Relaxed structures from a DFT study of Ga on Al's site at the I1 stacking fault on (0001) in AlN (P63mc)

They can include metastable forms and reference structures, such as a clean host or a free molecule. Learned potentials proposed many of the starting structures, and made any amorphous part.

A guest at one site (Al131GaN132), relaxed in r2SCAN:
264
Lattice="9.3213 -5.3817 0 0 10.7633 0 -1.5536 0.8969 27.4203" pbc="T T T"
N 4.661 -2.69 1.88
N 7.768 -2.69 1.881
N 0.001 0 1.881
N 3.108 0 1.881
N 6.215 0 1.88
N 1.554 2.691 1.881
N 4.661 2.691 1.881
N 7.768 2.691 1.88
N 0 5.382 1.88
N 3.108 5.382 1.88
N 6.215 5.382 1.88
N 1.554 8.073 1.881
Al 7.768 -4.484 2.472
Al 3.108 -1.793 2.472
Al 6.215 -1.793 2.472
Al 1.554 0.897 2.473
Al 4.661 0.897 2.472
Al 7.768 0.897 2.472
Al 0.001 3.588 2.472
Al 3.108 3.588 2.472
Al 6.215 3.588 2.472
Al 1.554 6.279 2.472
Al 4.661 6.279 2.472
Al 0 8.97 2.472
N 7.768 -4.484 4.37
N 3.108 -1.793 4.37
N 6.215 -1.793 4.369
N 1.554 0.897 4.371
N 4.661 0.897 4.37
N 7.768 0.897 4.37
N 0.001 3.588 4.37
N 3.107 3.588 4.37
N 6.215 3.588 4.369
N 1.554 6.279 4.369
N 4.661 6.279 4.37
N 0 8.97 4.37
Al 4.661 -2.691 4.962
Al 7.768 -2.69 4.961
Al 0 0 4.963
Al 3.108 0 4.963
Al 6.215 0 4.962
Al 1.554 2.691 4.963
Al 4.661 2.691 4.961
Al 7.768 2.691 4.962
Al 0.001 5.382 4.962
Al 3.107 5.382 4.962
Al 6.214 5.382 4.962
Al 1.554 8.073 4.961
N 4.662 -2.691 6.859
N 7.768 -2.69 6.859
N 0 0 6.861
N 3.108 0 6.861
N 6.215 0 6.859
N 1.554 2.691 6.861
N 4.662 2.692 6.859
N 7.768 2.691 6.859
N 0.001 5.383 6.859
N 3.107 5.383 6.859
N 6.214 5.382 6.859
N 1.554 8.072 6.859
Al 7.767 -4.484 7.45
Al 3.108 -1.795 7.45
Al 6.215 -1.793 7.452
Al 1.554 0.897 7.453
Al 4.662 0.898 7.45
Al 7.768 0.897 7.452
Al -0.001 3.589 7.45
Al 3.109 3.589 7.45
Al 6.215 3.588 7.452
Al 1.554 6.279 7.452
Al 4.661 6.279 7.452
Al 0 8.968 7.45
N 7.765 -4.483 9.347
N 4.664 0.899 9.347
N 7.768 0.897 9.35
N -0.002 3.59 9.347
N 3.11 3.59 9.347
N 4.661 6.279 9.35
N 0 8.967 9.347
N 3.108 8.967 9.347
N 6.214 -1.793 9.351
N 1.554 0.897 9.354
N 6.215 3.588 9.351
N 1.554 6.279 9.351
Al 4.661 -2.691 9.943
Al 7.768 -2.691 9.942
Al 3.112 -0.002 9.935
Al 6.216 0.001 9.943
Al 1.554 2.696 9.935
Al 4.661 2.691 9.942
Al 7.768 2.69 9.943
Al 0 5.383 9.943
Al 3.108 5.383 9.943
Al 6.214 5.382 9.943
Al 1.554 8.073 9.942
Al -0.004 10.761 9.935
N 4.664 -2.694 11.842
N 7.769 -2.691 11.843
N 3.146 -0.022 11.828
N 6.22 -0.001 11.842
N 1.554 2.736 11.828
N 4.661 2.691 11.843
N 7.765 2.687 11.842
N -0.001 5.387 11.842
N 3.109 5.387 11.842
N 6.21 5.381 11.842
N 1.554 8.073 11.843
N -0.038 10.741 11.828
Al 6.215 -1.793 12.435
Ga 1.554 0.897 12.447
Al 4.671 0.899 12.437
Al 7.768 0.897 12.436
Al -0.006 3.596 12.437
Al 3.114 3.596 12.437
Al 6.215 3.588 12.435
Al 1.554 6.279 12.435
Al 4.661 6.279 12.436
Al 7.758 6.28 12.437
Al -0.003 8.961 12.437
Al 3.111 8.961 12.437
N 7.768 -4.483 14.349
N 3.107 -1.795 14.349
N 6.214 -1.793 14.348
N 4.662 0.899 14.349
N 7.768 0.897 14.348
N -0.001 3.588 14.349
N 3.109 3.588 14.349
N 6.216 3.589 14.348
N 1.554 6.278 14.348
N 4.661 6.279 14.348
N 0.001 8.969 14.349
N 1.554 0.897 14.41
Al 6.213 -3.586 14.953
Al 4.66 -0.896 14.953
Al 7.767 -0.896 14.953
Al -0.006 1.798 14.964
Al 3.115 1.798 14.964
Al 6.216 1.795 14.953
Al 1.554 4.484 14.953
Al 4.663 4.486 14.953
Al 7.769 4.486 14.953
Al 0.001 7.174 14.953
Al 3.108 7.174 14.953
Al 1.554 9.859 14.964
N 6.214 -3.587 16.851
N 4.661 -0.896 16.851
N 7.768 -0.896 16.851
N -0.003 1.797 16.86
N 3.112 1.797 16.86
N 6.215 1.795 16.851
N 1.554 4.485 16.851
N 4.662 4.486 16.851
N 7.769 4.485 16.851
N 0 7.175 16.851
N 3.108 7.175 16.851
N 1.554 9.862 16.86
Al 7.766 -4.485 17.446
Al 3.109 -1.795 17.446
Al 6.215 -1.793 17.443
Al 1.554 0.897 17.442
Al 4.663 0.897 17.446
Al 7.768 0.897 17.443
Al 0 3.59 17.446
Al 3.108 3.59 17.446
Al 6.215 3.588 17.443
Al 1.554 6.279 17.443
Al 4.661 6.279 17.443
Al -0.001 8.968 17.446
N 7.767 -4.485 19.343
N 3.109 -1.794 19.344
N 6.215 -1.794 19.342
N 1.554 0.897 19.342
N 4.662 0.897 19.344
N 7.768 0.897 19.342
N 0.001 3.589 19.343
N 3.108 3.589 19.344
N 6.215 3.588 19.342
N 1.554 6.279 19.342
N 4.661 6.279 19.342
N 0 8.969 19.344
Al 6.214 -3.587 19.934
Al 1.554 -0.897 19.933
Al 4.662 -0.897 19.935
Al 7.768 -0.896 19.935
Al 0.001 1.794 19.933
Al 3.108 1.794 19.933
Al 6.215 1.794 19.934
Al 1.554 4.486 19.935
Al 4.662 4.485 19.935
Al 7.768 4.485 19.935
Al 0 7.175 19.935
Al 3.108 7.175 19.935
N 6.215 -3.587 21.832
N 1.554 -0.897 21.832
N 4.661 -0.897 21.833
N 7.768 -0.896 21.832
N 0.001 1.794 21.831
N 3.108 1.794 21.832
N 6.215 1.794 21.832
N 1.554 4.485 21.833
N 4.662 4.485 21.832
N 7.768 4.485 21.833
N 0.001 7.176 21.832
N 3.108 7.176 21.832
Al 7.768 -4.484 22.424
Al 3.108 -1.793 22.424
Al 6.215 -1.793 22.424
Al 1.554 0.897 22.423
Al 4.661 0.897 22.424
Al 7.768 0.897 22.424
Al 0 3.588 22.424
Al 3.108 3.588 22.424
Al 6.215 3.588 22.424
Al 1.554 6.279 22.424
Al 4.661 6.279 22.424
Al 0.001 8.97 22.424
N 7.768 -4.484 24.322
N 3.108 -1.793 24.322
N 6.215 -1.793 24.322
N 1.554 0.897 24.321
N 4.661 0.897 24.322
N 7.768 0.897 24.322
N 0.001 3.588 24.322
N 3.108 3.588 24.322
N 6.215 3.588 24.322
N 1.554 6.279 24.322
N 4.661 6.279 24.322
N 0.001 8.97 24.322
Al 6.215 -3.587 24.914
Al 1.554 -0.896 24.913
Al 4.661 -0.897 24.913
Al 7.768 -0.897 24.914
Al 0.001 1.794 24.913
Al 3.108 1.794 24.913
Al 6.215 1.794 24.914
Al 1.554 4.485 24.913
Al 4.661 4.485 24.914
Al 7.768 4.485 24.913
Al 0.001 7.176 24.914
Al 3.108 7.176 24.914
N 6.215 -3.587 26.811
N 1.554 -0.896 26.811
N 4.661 -0.897 26.811
N 7.768 -0.897 26.811
N 0.001 1.794 26.811
N 3.108 1.794 26.811
N 6.215 1.794 26.811
N 1.554 4.485 26.811
N 4.661 4.485 26.811
N 7.768 4.485 26.811
N 0.001 7.176 26.811
N 3.108 7.176 26.811
Al 3.108 -1.793 27.403
Al 6.215 -1.793 27.403
Al -1.553 0.897 27.403
Al 1.554 0.897 27.403
Al 4.661 0.897 27.403
Al 0.001 3.588 27.403
Al 3.108 3.588 27.403
Al 6.215 3.588 27.403
Al -1.553 6.279 27.403
Al 1.554 6.279 27.403
Al 4.661 6.279 27.403
Al 0.001 8.97 27.403

A guest at one site (Al131GaN132), relaxed in r2SCAN:
264
Lattice="9.3213 -5.3817 0 0 10.7633 0 -1.5536 0.8969 27.4203" pbc="T T T"
N 4.661 -2.691 1.882
N 7.768 -2.691 1.882
N 0.001 0 1.882
N 3.108 0 1.882
N 6.215 0 1.882
N 1.554 2.69 1.882
N 4.661 2.69 1.882
N 7.768 2.69 1.882
N 0.001 5.381 1.882
N 3.108 5.381 1.882
N 6.215 5.381 1.882
N 1.554 8.072 1.882
Al 7.768 -4.485 2.474
Al 3.108 -1.794 2.474
Al 6.215 -1.794 2.474
Al 1.554 0.897 2.474
Al 4.661 0.897 2.474
Al 7.768 0.897 2.474
Al 0.001 3.587 2.474
Al 3.108 3.587 2.474
Al 6.215 3.587 2.474
Al 1.554 6.278 2.474
Al 4.661 6.278 2.474
Al 0.001 8.969 2.474
N 7.768 -4.485 4.372
N 3.108 -1.794 4.371
N 6.215 -1.794 4.371
N 1.554 0.897 4.372
N 4.661 0.896 4.371
N 7.768 0.897 4.371
N 0.001 3.587 4.372
N 3.108 3.587 4.371
N 6.215 3.587 4.371
N 1.554 6.278 4.371
N 4.661 6.278 4.371
N 0.001 8.969 4.371
Al 4.661 -2.691 4.963
Al 7.768 -2.691 4.964
Al 0.001 0 4.964
Al 3.108 0 4.964
Al 6.215 0 4.963
Al 1.554 2.69 4.964
Al 4.661 2.69 4.963
Al 7.768 2.691 4.963
Al 0.001 5.381 4.964
Al 3.108 5.381 4.963
Al 6.215 5.381 4.964
Al 1.554 8.072 4.963
N 4.661 -2.691 6.861
N 7.768 -2.691 6.862
N 0.001 0 6.862
N 3.108 -0.001 6.862
N 6.215 -0.001 6.861
N 1.554 2.69 6.862
N 4.661 2.69 6.861
N 7.768 2.691 6.861
N 0.001 5.381 6.862
N 3.108 5.381 6.861
N 6.215 5.381 6.862
N 1.554 8.072 6.861
Al 7.768 -4.485 7.453
Al 3.108 -1.795 7.453
Al 6.215 -1.794 7.453
Al 1.554 0.896 7.453
Al 4.662 0.897 7.453
Al 7.768 0.897 7.453
Al 0.001 3.588 7.453
Al 3.108 3.587 7.453
Al 6.215 3.587 7.453
Al 1.554 6.279 7.453
Al 4.661 6.278 7.453
Al 0.001 8.969 7.453
N 7.768 -4.486 9.352
N 3.108 -1.795 9.35
N 6.215 -1.794 9.351
N 1.555 0.896 9.352
N 4.663 0.897 9.35
N 7.768 0.898 9.35
N 0.001 3.588 9.352
N 3.108 3.587 9.351
N 6.214 3.586 9.35
N 1.555 6.279 9.35
N 4.66 6.278 9.35
N 0.001 8.969 9.351
Al 4.662 -2.692 9.944
Al 7.768 -2.691 9.943
Al 0.001 -0.001 9.943
Al 3.11 -0.002 9.941
Al 6.216 0 9.944
Al 1.554 2.691 9.943
Al 4.661 2.69 9.944
Al 7.768 2.691 9.944
Al 0.001 5.384 9.941
Al 3.107 5.381 9.944
Al 6.212 5.38 9.941
Al 1.554 8.073 9.944
N 4.663 -2.693 11.843
N 7.769 -2.692 11.841
N 0.001 0 11.841
N 3.113 -0.004 11.837
N 6.217 -0.001 11.843
N 1.553 2.69 11.841
N 4.66 2.689 11.843
N 7.768 2.693 11.843
N 0.001 5.387 11.837
N 3.106 5.38 11.843
N 6.209 5.378 11.837
N 1.555 8.074 11.843
Al 3.11 -1.795 12.435
Al 6.216 -1.795 12.436
Al 1.56 0.893 12.424
Al 4.663 0.895 12.435
Al 7.769 0.899 12.435
Al 0.001 3.594 12.424
Al 3.106 3.586 12.436
Al 6.213 3.587 12.435
Al 1.554 6.28 12.435
Al 4.66 6.277 12.435
Al 7.763 6.275 12.424
Al 0.001 8.971 12.436
N 6.216 -1.795 14.348
N 1.597 0.872 14.327
N 4.667 0.894 14.347
N 7.767 0.903 14.347
N 0.001 3.637 14.327
N 3.107 3.587 14.348
N 6.21 3.583 14.347
N 1.555 6.284 14.347
N 4.655 6.276 14.347
N 7.726 6.253 14.327
N 0.001 8.97 14.348
N 3.113 8.965 14.347
Ga 0.001 1.793 14.944
Al 4.662 -0.898 14.952
Al 7.764 -0.888 14.952
Al 3.118 1.793 14.952
Al 6.215 1.793 14.952
Al 1.559 4.493 14.952
Al 4.66 4.484 14.952
Al 7.763 4.475 14.952
Al 0.001 7.176 14.952
Al 3.108 7.175 14.952
Al 6.205 7.175 14.952
Al 1.56 9.857 14.952
N 6.215 -3.589 16.85
N 1.555 -0.897 16.85
N 4.662 -0.898 16.851
N 7.769 -0.897 16.85
N 0.001 1.793 16.899
N 3.108 1.793 16.85
N 6.215 1.793 16.851
N 1.554 4.485 16.85
N 4.661 4.484 16.851
N 7.768 4.484 16.85
N 0.001 7.176 16.851
N 3.108 7.175 16.851
Al 3.109 -1.795 17.443
Al 6.216 -1.795 17.443
Al 4.662 0.896 17.443
Al 7.768 0.897 17.443
Al 3.107 3.587 17.443
Al 6.214 3.587 17.443
Al 1.554 6.279 17.443
Al 4.66 6.278 17.443
Al 0.001 8.97 17.443
Al 1.56 0.893 17.452
Al 0.001 3.594 17.452
Al 7.763 6.275 17.452
N 3.108 -1.795 19.341
N 6.215 -1.795 19.342
N 1.557 0.895 19.348
N 4.662 0.896 19.341
N 7.768 0.897 19.341
N 0.001 3.591 19.348
N 3.107 3.587 19.342
N 6.215 3.587 19.341
N 1.554 6.279 19.341
N 4.661 6.278 19.341
N 7.765 6.276 19.348
N 0.001 8.969 19.342
Al 6.213 -3.588 19.936
Al 4.661 -0.897 19.934
Al 7.767 -0.896 19.936
Al 0.001 1.793 19.933
Al 3.109 1.794 19.936
Al 6.215 1.793 19.934
Al 1.555 4.485 19.936
Al 4.661 4.484 19.934
Al 7.768 4.483 19.936
Al 0.001 7.175 19.934
Al 3.108 7.175 19.934
Al 1.555 9.865 19.936
N 6.214 -3.588 21.834
N 1.554 -0.898 21.834
N 4.661 -0.897 21.832
N 7.768 -0.897 21.834
N 0.001 1.793 21.832
N 3.109 1.794 21.834
N 6.215 1.793 21.832
N 1.555 4.485 21.834
N 4.661 4.484 21.832
N 7.768 4.483 21.834
N 0.001 7.175 21.832
N 3.108 7.175 21.832
Al 7.768 -4.485 22.424
Al 3.108 -1.795 22.425
Al 6.214 -1.794 22.425
Al 1.554 0.897 22.424
Al 4.662 0.896 22.425
Al 7.768 0.897 22.425
Al 0.001 3.587 22.424
Al 3.108 3.588 22.425
Al 6.215 3.587 22.425
Al 1.554 6.279 22.425
Al 4.661 6.278 22.425
Al 0.001 8.968 22.425
N 7.768 -4.485 24.322
N 3.108 -1.794 24.323
N 6.215 -1.794 24.323
N 1.554 0.897 24.322
N 4.662 0.896 24.323
N 7.768 0.897 24.322
N 0.001 3.587 24.322
N 3.108 3.587 24.323
N 6.215 3.587 24.323
N 1.554 6.278 24.322
N 4.661 6.278 24.322
N 0.001 8.969 24.323
Al 6.215 -3.588 24.914
Al 1.554 -0.897 24.914
Al 4.661 -0.897 24.915
Al 7.768 -0.897 24.914
Al 0.001 1.793 24.914
Al 3.108 1.793 24.914
Al 6.215 1.793 24.915
Al 1.554 4.484 24.914
Al 4.661 4.484 24.915
Al 7.768 4.484 24.914
Al 0.001 7.175 24.915
Al 3.108 7.175 24.915
N 6.215 -3.588 26.812
N 1.554 -0.897 26.812
N 4.661 -0.897 26.812
N 7.768 -0.897 26.812
N 0.001 1.793 26.812
N 3.108 1.793 26.812
N 6.215 1.793 26.812
N 1.554 4.484 26.812
N 4.661 4.484 26.812
N 7.768 4.484 26.812
N 0.001 7.175 26.812
N 3.108 7.175 26.812
Al 3.108 -1.794 27.404
Al 6.215 -1.794 27.404
Al -1.553 0.897 27.404
Al 1.554 0.897 27.404
Al 4.661 0.897 27.404
Al 0.001 3.587 27.404
Al 3.108 3.587 27.404
Al 6.215 3.587 27.404
Al -1.553 6.278 27.404
Al 1.554 6.278 27.404
Al 4.661 6.278 27.404
Al 0.001 8.969 27.404

A guest at one site (Al131GaN132), relaxed in r2SCAN:
264
Lattice="9.3213 -5.3817 0 0 10.7633 0 -1.5536 0.8969 27.4203" pbc="T T T"
N 4.661 -2.691 1.879
N 7.768 -2.691 1.88
N 0 0 1.88
N 3.107 0 1.88
N 6.214 0 1.879
N 1.554 2.691 1.88
N 4.661 2.691 1.88
N 7.768 2.691 1.879
N 0 5.382 1.88
N 3.107 5.382 1.88
N 6.214 5.382 1.879
N 1.554 8.073 1.879
Al 7.768 -4.485 2.471
Al 3.107 -1.794 2.471
Al 6.214 -1.794 2.471
Al 1.554 0.897 2.472
Al 4.661 0.897 2.471
Al 7.767 0.897 2.471
Al 0 3.588 2.472
Al 3.107 3.588 2.472
Al 6.215 3.588 2.471
Al 1.554 6.279 2.471
Al 4.661 6.279 2.471
Al 0 8.969 2.471
N 7.767 -4.485 4.368
N 3.107 -1.795 4.369
N 6.214 -1.793 4.369
N 1.554 0.897 4.371
N 4.661 0.896 4.368
N 7.767 0.897 4.369
N 0 3.588 4.371
N 3.107 3.588 4.371
N 6.215 3.588 4.369
N 1.554 6.279 4.368
N 4.661 6.279 4.369
N 0 8.969 4.369
Al 4.661 -2.691 4.962
Al 7.766 -2.692 4.96
Al 3.108 -0.001 4.96
Al 6.214 0 4.962
Al 1.554 2.691 4.962
Al 4.662 2.69 4.96
Al 7.768 2.691 4.962
Al 0 5.383 4.96
Al 3.107 5.383 4.96
Al 6.214 5.382 4.962
Al 1.554 8.072 4.962
Al -0.001 10.762 4.96
N 4.661 -2.691 6.86
N 7.765 -2.692 6.857
N 3.11 -0.002 6.857
N 6.214 0 6.861
N 1.554 2.691 6.862
N 4.664 2.689 6.857
N 7.768 2.691 6.86
N 0 5.385 6.857
N 3.107 5.385 6.857
N 6.214 5.381 6.861
N 1.554 8.073 6.861
N -0.003 10.761 6.857
Al 1.554 0.892 7.444
Al -0.004 3.59 7.444
Al 3.111 3.59 7.444
Al 7.768 -4.485 7.452
Al 3.108 -1.795 7.453
Al 6.213 -1.794 7.453
Al 4.66 0.897 7.452
Al 7.768 0.898 7.453
Al 6.215 3.587 7.453
Al 1.554 6.278 7.452
Al 4.661 6.279 7.453
Al -0.001 8.969 7.453
N 1.554 0.852 9.336
N -0.039 3.61 9.336
N 3.146 3.61 9.336
N 7.769 -4.484 9.353
N 6.209 -1.793 9.352
N 4.659 0.897 9.353
N 7.764 0.9 9.352
N 6.219 3.589 9.352
N 1.554 6.277 9.353
N 4.664 6.282 9.352
N -0.001 8.964 9.352
N 3.108 8.964 9.352
Al 4.661 -2.691 9.945
Al 7.759 -2.691 9.946
Al 3.112 -0.008 9.946
Al 6.213 0 9.944
Al 4.67 2.691 9.946
Al 7.768 2.691 9.945
Al -0.005 5.389 9.946
Al 3.112 5.389 9.946
Al 6.215 5.382 9.944
Al 1.554 8.072 9.944
Al -0.004 10.755 9.946
Ga 1.553 2.691 9.954
N 4.661 -2.691 11.845
N 7.768 -2.69 11.846
N 0.001 -0.001 11.846
N 3.106 -0.001 11.846
N 6.213 0 11.844
N 4.661 2.691 11.846
N 7.768 2.691 11.845
N -0.001 5.381 11.846
N 3.108 5.381 11.846
N 6.215 5.382 11.844
N 1.554 8.071 11.844
N 1.554 2.691 11.903
Al 7.769 -4.484 12.438
Al 6.213 -1.793 12.438
Al 4.66 0.897 12.438
Al 7.766 0.897 12.438
Al 6.215 3.588 12.438
Al 1.554 6.277 12.438
Al 4.662 6.279 12.438
Al 0 8.968 12.438
Al 3.107 8.968 12.438
Al 1.554 0.889 12.451
Al -0.007 3.592 12.451
Al 3.114 3.592 12.451
N 7.768 -4.485 14.35
N 6.214 -1.793 14.349
N 4.66 0.897 14.349
N 7.767 0.897 14.349
N 6.215 3.588 14.349
N 1.554 6.278 14.349
N 4.662 6.279 14.349
N 0 8.968 14.349
N 3.107 8.968 14.349
N 1.554 0.893 14.359
N -0.003 3.59 14.359
N 3.11 3.59 14.359
Al 6.215 -3.587 14.954
Al 4.66 -0.897 14.954
Al 7.765 -0.896 14.958
Al 0 1.794 14.957
Al 3.108 1.793 14.957
Al 6.214 1.794 14.954
Al 1.554 4.485 14.957
Al 4.663 4.486 14.958
Al 7.769 4.485 14.954
Al 0 7.175 14.954
Al 3.108 7.175 14.954
Al 1.554 9.863 14.958
N 6.214 -3.588 16.852
N 4.66 -0.897 16.852
N 7.766 -0.896 16.854
N 0 1.794 16.854
N 3.107 1.794 16.854
N 6.214 1.794 16.852
N 1.554 4.485 16.854
N 4.662 4.485 16.854
N 7.768 4.485 16.852
N 0 7.175 16.852
N 3.107 7.175 16.852
N 1.554 9.865 16.854
Al 7.768 -4.485 17.444
Al 3.107 -1.795 17.444
Al 6.214 -1.794 17.444
Al 1.554 0.896 17.444
Al 4.661 0.897 17.444
Al 7.767 0.897 17.444
Al 0 3.588 17.444
Al 3.108 3.588 17.444
Al 6.215 3.588 17.444
Al 1.554 6.279 17.444
Al 4.661 6.279 17.444
Al 0 8.969 17.444
N 7.768 -4.485 19.342
N 3.107 -1.794 19.342
N 6.214 -1.794 19.342
N 1.554 0.897 19.342
N 4.661 0.897 19.342
N 7.768 0.897 19.342
N 0 3.588 19.342
N 3.107 3.588 19.342
N 6.215 3.588 19.342
N 1.554 6.279 19.342
N 4.661 6.279 19.342
N 0 8.969 19.342
Al 6.214 -3.588 19.934
Al 1.554 -0.897 19.934
Al 4.661 -0.897 19.934
Al 7.768 -0.897 19.934
Al 0 1.794 19.933
Al 3.107 1.794 19.933
Al 6.214 1.794 19.934
Al 1.554 4.485 19.933
Al 4.661 4.485 19.934
Al 7.768 4.485 19.934
Al 0 7.175 19.934
Al 3.107 7.175 19.934
N 6.214 -3.588 21.832
N 1.554 -0.897 21.831
N 4.661 -0.897 21.832
N 7.768 -0.897 21.831
N 0 1.794 21.831
N 3.107 1.794 21.831
N 6.214 1.794 21.832
N 1.554 4.485 21.831
N 4.661 4.485 21.831
N 7.768 4.485 21.832
N 0 7.175 21.832
N 3.107 7.175 21.832
Al 7.768 -4.485 22.423
Al 3.107 -1.794 22.423
Al 6.214 -1.794 22.423
Al 1.554 0.897 22.423
Al 4.661 0.897 22.423
Al 7.768 0.897 22.423
Al 0 3.588 22.423
Al 3.107 3.588 22.423
Al 6.214 3.588 22.423
Al 1.554 6.278 22.423
Al 4.661 6.279 22.423
Al 0 8.969 22.423
N 7.768 -4.485 24.321
N 3.107 -1.794 24.321
N 6.214 -1.794 24.321
N 1.554 0.897 24.321
N 4.661 0.897 24.321
N 7.768 0.897 24.321
N 0 3.588 24.321
N 3.107 3.588 24.321
N 6.214 3.588 24.321
N 1.554 6.278 24.321
N 4.661 6.279 24.321
N 0 8.969 24.321
Al 6.214 -3.588 24.913
Al 1.554 -0.897 24.913
Al 4.661 -0.897 24.913
Al 7.768 -0.897 24.913
Al 0 1.794 24.913
Al 3.107 1.794 24.913
Al 6.214 1.794 24.913
Al 1.554 4.485 24.913
Al 4.661 4.485 24.913
Al 7.768 4.485 24.913
Al 0 7.175 24.913
Al 3.107 7.175 24.913
N 6.214 -3.588 26.811
N 1.554 -0.897 26.81
N 4.661 -0.897 26.81
N 7.768 -0.897 26.811
N 0 1.794 26.811
N 3.107 1.794 26.811
N 6.214 1.794 26.81
N 1.554 4.485 26.811
N 4.661 4.485 26.81
N 7.768 4.485 26.81
N 0 7.175 26.811
N 3.107 7.175 26.81
Al 3.107 -1.794 27.402
Al 6.214 -1.794 27.403
Al -1.553 0.897 27.403
Al 1.554 0.897 27.403
Al 4.661 0.897 27.402
Al 7.768 0.897 27.403
Al 0 3.588 27.403
Al 3.107 3.588 27.403
Al 6.214 3.588 27.402
Al 1.554 6.279 27.403
Al 4.661 6.279 27.402
Al 0 8.969 27.402
